Relaxed structures: amorphous Si58Al33Sr9 oxynitride with 27% N

A learned potential made each cell by melting and quenching, and DFT then relaxed it at 0 K.

A cell of the glass, with its volume free (Al13N17O46Si24Sr4), relaxed in r2SCAN+rVV10:
104
Lattice="10.9001 0 0 0 10.9001 0 0 0 10.9001" pbc="T T T"
O 4.267 2.421 0.166
N 1.411 3.734 0.295
O 6.088 6.603 0.331
O 7.479 9.418 0.434
Si 9.065 9.928 0.463
Si 4.655 7.048 0.802
Al 4.671 0.783 0.931
N 3.399 10.353 1.02
O 6.384 4.063 1.138
N 3.582 5.511 1.143
Al 4.688 3.871 1.294
Sr 7.96 2.228 1.421
Si 9.692 5.443 1.35
N 9.698 3.834 1.505
O 0.25 6.165 1.561
O 2.031 7.984 1.583
Al 0.455 3.316 1.913
O 9.761 10.415 1.855
Si 3.227 9.008 2.041
O 5.751 1.232 2.192
Al 1.942 6.251 2.23
N 4.622 7.969 2.222
O 8.701 6.326 2.321
O 4.006 2.943 2.751
Sr 10.625 8.187 2.804
O 1.706 4.349 2.891
O 0.245 1.816 3.01
Al 9.878 0.34 3.491
Si 5.101 1.792 3.584
O 2.859 9.4 3.595
O 8.491 1.404 3.763
Si 2.93 3.742 3.781
Al 5.626 7.583 3.751
Si 8.162 6.006 3.85
O 1.936 6.892 3.904
N 6.495 5.97 3.997
O 6.706 8.854 4.349
O 9.294 9.757 4.296
O 4.373 0.719 4.448
N 6.186 2.807 4.389
O 8.999 4.717 4.369
O 3.885 4.776 4.515
O 8.889 7.304 4.555
Si 2.793 8.093 4.565
Al 0.798 1.975 4.708
O 2.39 2.67 4.846
Al 5.678 4.581 4.915
Si 8.214 8.753 4.936
O 0.427 0.217 4.987
Si 7.519 1.918 4.963
O 4.303 7.591 5.083
O 10.842 3.187 5.591
Si 9.443 3.974 5.751
N 2.027 8.785 5.927
O 7.172 0.615 5.972
O 8.291 2.87 5.999
Si 0.906 10.123 6.255
Sr 4.716 10.345 6.325
O 8.233 8.74 6.548
N 5.495 4.885 6.712
O 0.969 6.317 6.727
Al 4.973 6.639 6.822
Sr 2.826 4.212 6.941
O 9.389 4.973 6.984
O 1.839 0.3 7.105
Si 1.906 7.552 7.104
O 10.757 9.349 7.183
O 5.817 8.095 7.273
Si 7.649 0.781 7.563
N 3.367 6.866 7.714
O 9.271 0.844 7.786
Al 10.718 5.595 7.832
Si 7.245 8.613 7.799
Al 6.116 3.63 7.99
O 6.993 2.079 8.177
O 4.564 2.598 8.181
N 7.091 10.216 8.378
O 0.766 4.305 8.568
O 1.655 8.283 8.642
Si 1.843 0.416 8.767
O 10.257 6.994 8.784
O 7.746 7.63 8.998
Al 0.007 8.99 8.956
O 3.171 10.39 9.109
N 2.145 2.042 9.196
Si 9.884 0.883 9.302
O 6.717 4.505 9.321
Si 2.919 7.353 9.293
N 0.372 10.791 9.41
Si 3.7 2.7 9.509
O 3.491 4.336 9.6
O 10.331 2.381 9.748
Si 0.855 3.132 9.687
Si 9.083 7.313 9.863
O 1.974 6.302 10.088
Si 7.032 10.468 10.094
N 8.608 0.419 10.395
N 4.016 8.079 10.353
Si 4.04 9.825 10.398
N 5.439 10.832 10.42
N 9.866 8.663 10.543
Si 2.51 4.947 10.774
Al 6.98 5.21 10.807
O 8.798 5.951 10.797

A cell of the glass, with its volume free (Al14N16O44Si22Sr3), relaxed in r2SCAN+rVV10:
99
Lattice="10.7454 0 0 0 10.7454 0 0 0 10.7454" pbc="T T T"
O 0.264 5.022 0.219
O 4.854 5.808 0.236
Si 10.117 3.741 0.631
Si 2.153 8.423 0.644
O 4.79 10.609 0.582
O 9.944 0.081 0.66
O 3.168 3.904 0.745
O 0.397 2.577 0.977
Si 0.706 10.349 1.156
O 3.517 8.257 1.483
N 6.701 4.597 1.563
Sr 7.765 10.171 1.618
Si 5.458 5.915 1.789
O 0.894 8.765 1.777
Al 4.889 0.971 1.91
O 6.579 1.436 2.136
O 9.422 4.171 2.084
O 1.298 0.562 2.342
Si 3.282 3.853 2.346
N 6.021 7.398 2.545
Al 0.685 2.233 2.611
O 4.445 2.633 2.608
Al 6.212 3.035 2.635
Si 8.051 4.68 2.756
N 4.104 5.382 2.839
Al 4.588 8.702 2.771
O 8.406 6.176 3.219
O 4.744 10.482 3.191
O 8.39 8.677 3.277
N 1.992 3.348 3.371
Si 7.422 7.45 3.599
Sr 10.561 7.642 3.675
Si 3.176 6.499 3.793
O 10.286 1.917 3.897
N 7.25 3.782 3.912
N 1.662 6.011 4.133
N 3.678 8.035 4.242
Sr 1.892 0.649 4.735
Si 1.602 4.429 4.699
Al 5.414 0.242 4.829
O 6.59 9.766 4.984
O 0.785 9.412 5.088
O 6.022 1.829 5.23
O 0.165 3.959 5.343
Si 10.075 2.522 5.396
Si 7.032 3.092 5.435
N 7.4 7.299 5.389
Si 3.733 8.763 5.819
O 8.526 2.614 5.901
O 2.755 4.385 5.905
N 3.993 10.468 5.873
Si 7.496 8.947 5.993
O 8.897 9.667 6.203
O 0.027 7.314 6.344
N 0.06 1.469 6.502
N 6.477 4.386 6.476
Si 7.38 5.922 6.471
O 4.896 7.898 6.522
Si 0.928 8.667 6.478
O 8.943 5.483 6.759
O 2.471 8.334 6.796
Al 9.843 0.025 7.134
O 4.074 2.571 7.221
Al 3.989 0.821 7.38
Si 3.125 3.877 7.417
Si 9.973 6.497 7.486
O 6.824 9.041 7.642
O 0.402 9.59 7.766
Al 1.062 2.01 7.921
N 6.515 6.377 7.905
Si 5.653 7.818 7.922
O 2.344 0.706 7.952
Si 5.77 4.834 8.015
O 1.754 3.535 8.174
O 9.021 7.535 8.297
N 4.052 4.924 8.525
O 0.303 5.929 8.539
O 5.062 0.255 8.608
O 8.881 0.27 8.601
Al 1.366 10.484 9.032
Al 7.544 9.985 9.055
O 4.677 7.933 9.17
O 0.347 1.205 9.293
O 6.23 4.046 9.388
Al 3.767 6.563 9.757
Si 8.711 7.375 9.909
Si 5.392 0.747 10.099
Al 9.494 1.317 10.051
Si 0.577 6.336 10.11
O 7.007 0.481 10.182
O 7.828 8.693 10.232
Al 4.48 3.921 10.277
O 8.116 5.963 10.332
N 8.906 3.07 10.392
N 2.095 7.031 10.374
O 4.893 2.225 10.525
Al 7.565 4.329 10.51
O 10.21 7.47 10.556
N 1.803 9.922 10.637

A cell of the glass, with its volume free (Al13N17O46Si24Sr4), relaxed in r2SCAN+rVV10:
104
Lattice="10.9094 0 0 0 10.9094 0 0 0 10.9094" pbc="T T T"
O 7.658 2.635 0.04
O 6.333 5.282 0.034
Al 5.908 2.736 0.194
Si 10.44 5.719 0.233
N 10.875 7.342 0.158
O 9.743 0.968 0.297
Sr 0.985 2.896 0.279
O 6.861 7.747 0.441
Si 1.35 8.184 0.41
N 5.298 0.997 0.65
N 8.896 6.002 0.925
N 1.107 9.822 0.893
Si 7.281 6.244 1.004
Si 8.625 1.88 1.111
Al 10.311 10.449 1.131
O 2.958 5.337 1.219
N 8.911 9.218 1.295
O 2.581 0.887 1.402
O 4.871 3.416 1.433
Al 9.762 7.587 1.618
O 9.577 3.063 1.747
N 0.316 5.123 1.7
O 2.083 7.541 1.747
Si 6.081 0.481 2.109
Al 3.919 1.87 2.062
N 7.764 0.878 2.175
Si 1.737 5.973 2.181
Si 3.844 4.426 2.264
O 6.247 9.748 2.45
Sr 4.444 8.052 2.548
O 6.949 6.386 2.614
Al 1.649 0.004 2.715
N 2.735 3.202 2.661
Si 10.119 4.261 2.731
Al 7.962 10.002 2.659
O 10.59 0.2 2.835
O 10.436 7.824 3.166
N 5.052 1.077 3.275
N 4.575 5.44 3.326
O 2.846 9.877 3.584
O 1.887 5.916 3.748
N 9.018 5.007 3.848
O 1.624 1.261 3.943
Si 1.721 2.872 3.993
N 0.117 3.563 4.015
Si 7.66 6.029 4.077
O 8.837 9.915 4.194
Si 9.765 0.414 4.316
Al 9.567 8.298 4.536
O 8.157 7.383 4.787
Si 5.413 1.284 4.929
O 8.836 1.559 4.894
Si 4.857 5.646 4.9
O 6.174 2.721 5.045
Si 3.333 10.301 5.096
Si 10.111 4.489 5.169
O 6.465 5.598 5.163
N 2.438 3.491 5.413
Al 2.098 5.319 5.382
O 10.829 -0.001 5.452
N 3.814 0.939 5.611
O 4.464 9.193 5.629
O 6.33 0.246 5.817
Al 7.736 2.638 5.816
N 3.683 6.285 5.895
N 0.278 5.556 5.975
O 10.622 8.449 6.003
O 2.134 9.598 6.059
O 9.019 3.833 6.195
Si 3.041 2.265 6.396
Si 0.566 9.831 6.426
Al 3.216 7.917 6.645
Si 0.115 6.939 6.903
Al 5.723 9.913 6.992
O 4.268 2.93 7.218
O 1.843 1.615 7.293
O 1.586 7.438 7.32
O 7.217 9.036 7.336
O 7.046 2.715 7.566
O 9.663 6.921 7.767
O 0.371 10.373 7.928
O 4.074 8.66 7.998
Si 5.551 3.226 8.114
Al 8.198 7.864 8.168
Si 0.785 1.049 8.377
O 5.562 4.85 8.366
O 10.333 1.864 8.536
Sr 8.905 4.326 8.542
O 5.591 0.034 8.575
Sr 8.272 0.393 8.573
O 7.299 6.55 8.865
Si 5.922 5.98 9.459
O 8.738 8.852 9.537
O 5.23 2.661 9.56
Si 3.817 8.35 9.571
O 1.669 0.913 9.752
O 4.732 7.017 9.83
O 10.702 4.649 9.999
O 2.293 8.007 10.001
Si 5.387 10.783 10.201
N 4.048 9.761 10.526
O 6.911 10.228 10.57
Si 7.856 8.955 10.872
Al 2.462 10.745 10.887

A cell of the glass, with its volume free (Al13N17O44Si23Sr4), relaxed in r2SCAN+rVV10:
101
Lattice="10.799 0 0 0 10.799 0 0 0 10.799" pbc="T T T"
N 0.733 6.692 0.089
Sr 8.268 1.231 0.358
O 1.903 8.79 0.762
Si 5.046 2.247 1.019
O 6.012 10.173 0.959
O 3.961 0.973 1.059
Si 1.461 5.576 1.121
Si 0.905 9.906 1.321
Si 4.468 5.188 1.443
O 9.093 6.408 1.429
Al 3.42 8.026 1.376
O 4.207 3.566 1.534
N 3.043 6.192 1.532
O 6.417 2.058 1.803
O 6.985 7.981 1.937
O 8.241 10.327 2.067
N 1.805 0.214 2.22
Al 7.197 6.329 2.254
O 10.568 9.297 2.32
Si 6.767 9.529 2.27
N 0.455 5.092 2.411
Si 3.519 0.112 2.47
O 5.544 5.806 2.478
O 3.81 9.254 2.544
O 10.21 1.097 2.612
Si 9.758 5.77 2.904
Si 9.561 10.411 2.959
O 1.549 2.725 3.076
Si 0.968 1.288 3.241
N 8.153 5.263 3.399
O 3.981 0.896 3.736
Al 1.367 4.251 3.843
N 6.366 9.878 3.843
O 3.009 4.947 4.037
O 10.237 6.789 4.123
Sr 6.126 1.585 4.277
O 9.388 10.403 4.546
O 5.713 4.085 4.612
O 0.856 0.857 4.815
Si 7.329 4.647 4.79
Sr 3.771 7.716 4.805
Si 4.108 4.419 5.096
O 8.113 8.228 5.249
O 8.116 3.291 5.256
N 0.174 4.432 5.314
Si 6.873 9.331 5.303
Si 0.106 6.154 5.491
Si 10.448 0.185 5.687
O 3.455 3.159 5.832
O 1.404 7.105 5.867
Al 9.678 3.218 6.087
O 4.357 5.653 6.124
N 7.225 5.754 6.109
O 5.683 8.508 6.133
Si 8.243 7.071 6.368
O 0.108 9.717 6.543
N 7.15 10.615 6.515
N 9.656 1.384 6.618
O 2.915 9.231 6.583
N 9.822 6.559 6.814
O 4.649 1.152 6.881
Al 1.341 8.563 6.89
Al 5.749 5.452 7.161
Al 3.3 2.392 7.353
Si 8.402 0.62 7.51
Al 3.481 10.538 7.534
Si 5.944 0.436 7.59
O 7.775 7.918 7.736
O 9.409 3.938 7.808
Al 5.926 8.418 7.885
O 5.742 3.919 8.009
O 2.439 1.011 8.103
Si 10.094 5.488 8.081
O 0.865 5.179 8.216
N 7.069 1.502 8.346
O 5.453 6.772 8.29
N 5.039 10.054 8.489
O 2.883 3.548 8.606
O 1.211 8.671 8.724
N 8.982 10.298 8.691
Si 6.37 2.91 9.076
Si 8.264 8.783 9.104
Si 2.107 4.815 9.182
O 2.899 6.245 9.2
Al 10.578 9.585 9.387
Si 9.16 3.814 9.544
N 9.368 5.516 9.628
O 6.751 8.703 9.658
Al 4.566 6.593 9.767
O 7.614 3.511 9.947
Al 2.055 7.735 10.012
N 9.489 8.213 10.049
O 5.292 2.352 10.167
O 10.074 2.697 10.183
Al 5.303 9.507 10.314
Sr 1.739 1.897 10.479
N 4.036 8.195 10.453
O 1.794 4.358 10.746
O 5.183 5.368 10.775
Si 9.872 6.739 10.752
O 0.294 10.594 10.752

A cell of the glass, with its volume free (Al13N17O45Si24Sr3), relaxed in r2SCAN+rVV10:
102
Lattice="10.9177 0 0 0 10.9177 0 0 0 10.9177" pbc="T T T"
O 1.077 2.309 0.059
N 0.702 7.667 0.14
O 4.91 9.385 0.216
N 3.593 3.22 0.273
O 6.462 5.517 0.453
N 2.857 0.286 0.64
O 8.842 0.817 0.575
Si 2.537 1.903 0.71
O 0.345 4.968 0.702
Si 10.283 8.573 0.663
Si 6.32 10.009 0.696
Si 1.144 6.365 1.136
O 2.692 5.819 1.173
O 6.881 3.049 1.357
O 7.093 8.755 1.417
O 9.49 7.347 1.544
Al 7.421 1.46 1.588
N 6.001 0.377 1.717
Si 6.452 4.547 1.731
O 10.535 9.762 1.789
Al 3.294 4.235 1.88
Al 9.827 0.426 2.023
O 2.335 2.613 2.286
O 10.762 1.796 2.356
Sr 2.068 9.497 2.398
N 4.942 4.862 2.575
O 7.633 4.986 2.767
N 0.847 6.932 2.809
O 8.392 0.733 3.019
Si 9.982 6.881 3.095
Al 7.309 8.441 3.094
Si 1.097 1.924 3.307
Al 5.641 0.221 3.474
O 9.961 5.293 3.488
Si 4.87 6.263 3.49
N 3.566 7.331 3.741
O 2.616 4.853 3.843
N 1.596 0.466 3.93
Si 8.602 4.565 4.019
Si 2.035 6.465 4.009
N 8.765 7.703 4.002
O 6.304 9.601 4.001
N 6.156 7.143 4.069
O 4.093 10.571 4.281
O 8.689 3.036 4.41
O 6.265 1.58 4.474
O 0.935 3.053 4.461
Al 8.079 1.451 4.604
Al 4.873 8.675 4.661
Si 2.92 0.7 4.881
N 3.516 2.33 4.949
Si 2.357 3.618 5.001
Si 7.634 6.951 5.094
N 8.026 5.349 5.416
O 1.325 6.485 5.427
Al 5.181 2.235 5.721
O 8.36 0.607 6.043
O 1.325 9.019 6.02
O 4.311 8.686 6.278
O 7.196 7.757 6.4
O 5.697 3.763 6.513
O 2.23 4.172 6.489
O 2.615 0.316 6.597
O 10.815 0.194 6.655
O 4.376 6.08 6.65
Al 7.505 4.353 6.801
Al 1.084 7.476 6.818
O 5.055 1.098 7.004
Si 1.212 10.27 7.005
Si 9.292 0.085 7.223
Si 4.07 7.565 7.368
Si 5.093 4.934 7.524
O 10.859 2.688 7.617
O 8.946 9.461 7.619
O 8.289 3.203 7.706
Al 1.522 3.242 7.765
Si 3.738 0.895 7.88
O 6.612 5.471 7.939
Al 6.863 7.279 8
O 2.563 7.444 7.969
N 10.909 7.572 8.27
N 2.975 2.274 8.464
O 5.219 7.642 8.539
Si 9.535 2.618 8.566
O 1.368 9.967 8.563
Si 9.517 8.377 8.698
N 9.139 0.903 8.751
O 4.31 4.624 8.904
O 8.238 7.371 9.025
O 4.031 10.718 9.014
Al 1.407 8.319 9.339
O 1.679 4.212 9.381
Si 3.282 3.51 9.579
N 9.812 3.553 9.928
Si 8.705 10.842 10.078
N 9.605 9.334 10.204
O 7.118 10.435 10.233
O 2.838 8.71 10.323
Si 0.416 3.72 10.516
Si 3.566 10.147 10.472
Sr 8.75 5.611 10.695
Sr 4.591 6.929 10.804

A cell of the glass, with its volume free (Al14N16O46Si23Sr3), relaxed in r2SCAN+rVV10:
102
Lattice="10.7198 0 0 0 10.7198 0 0 0 10.7198" pbc="T T T"
Al 1.618 7.931 0.028
O 2.236 0.888 0.245
O 3.024 8.926 0.237
Si 6.713 0.047 0.304
O 7.061 1.624 0.266
Al 8.789 2.091 0.313
O 8.732 3.825 0.404
Al 7.122 4.325 0.433
Al 9.457 7.111 0.518
O 1.971 3.793 0.68
O 0.09 8.324 0.748
Al 4.045 7.601 0.804
O 4.796 3.138 0.898
O 2.485 6.642 0.932
O 7.829 7.699 1.089
Al 2.147 5.126 1.737
N 6.431 5.231 1.874
O 9.885 6.218 1.912
N 6.752 10.034 1.881
O 9.06 1.746 1.994
Sr 1.073 1.982 2.042
Si 6.591 6.858 2.231
N 5.175 7.837 2.196
O 4.029 10.346 2.229
Si 7.968 8.928 2.344
Al 5.055 3.995 2.413
Al 0.27 9.008 2.476
O 1.481 10.201 2.543
Si 5.353 9.535 2.705
N 9.363 9.753 2.674
O 3.51 4.815 2.935
Si 9.201 0.658 3.181
N 1.036 4.984 3.197
Si 10.625 6.227 3.34
Si 2.829 10.544 3.381
N 7.527 7.632 3.496
O 5.705 3.135 3.749
N 0.658 7.736 3.738
N 2.808 1.4 3.899
Sr 8.287 3.404 3.874
O 7.81 0.818 4.045
N 10.399 1.445 4.018
Si 2.369 5.005 4.237
O 9.397 5.841 4.412
N 5.577 9.972 4.358
N 3.032 9.265 4.567
Si 8.314 7.002 4.89
Si 1.887 8.012 4.921
Si 6.696 0.319 5.111
N 2.591 6.425 5.139
O 2.373 3.736 5.203
Si 2.47 2.105 5.342
Al 5.162 2.938 5.415
Si 4.5 9.309 5.516
Si 10.45 1.368 5.642
O 9.133 8.166 5.638
O 6.268 1.658 5.878
N 5.098 4.707 5.973
O 7.405 6.233 5.991
Al 4.136 6.26 6.09
O 4.899 7.828 6.06
O 9.453 2.585 6.179
O 7.396 10.036 6.204
O 9.986 10.622 6.162
O 1.227 1.575 6.259
O 3.78 2.066 6.362
Si 8.9 9.503 6.503
N 1.573 8.457 6.639
Si 6.481 5.144 6.8
O 4.729 10.229 6.857
O 7.427 3.874 7.14
O 0.338 6.118 7.427
Si 8.72 2.966 7.597
Si 1.65 7.046 7.592
Al 4.04 0.918 7.722
O 3.217 6.406 7.786
O 5.807 6.045 8.046
Si 1.585 9.559 8.025
O 8.84 9.248 8.073
O 8.516 1.588 8.388
O 9.652 4.062 8.368
Sr 6.33 8.795 8.392
O 0.305 10.416 8.624
N 2.769 10.609 8.596
Si 10.374 5.422 8.774
Si 4.41 5.842 8.941
O 1.521 2.68 8.989
O 1.497 8.025 8.979
Al 9.22 0.032 9.096
O 4.656 1.877 9.087
N 3.698 4.389 9.424
Al 1.162 1.065 9.582
O 1.067 5.245 9.587
O 6.24 4.068 9.707
O 9.47 6.433 9.65
Si 2.063 3.947 9.777
Si 4.882 3.206 9.981
O 4.718 6.986 10.032
O 7.905 10.086 10.15
O 10.146 1.167 10.321
O 5.283 10.3 10.344
Al 3.502 10.554 10.413
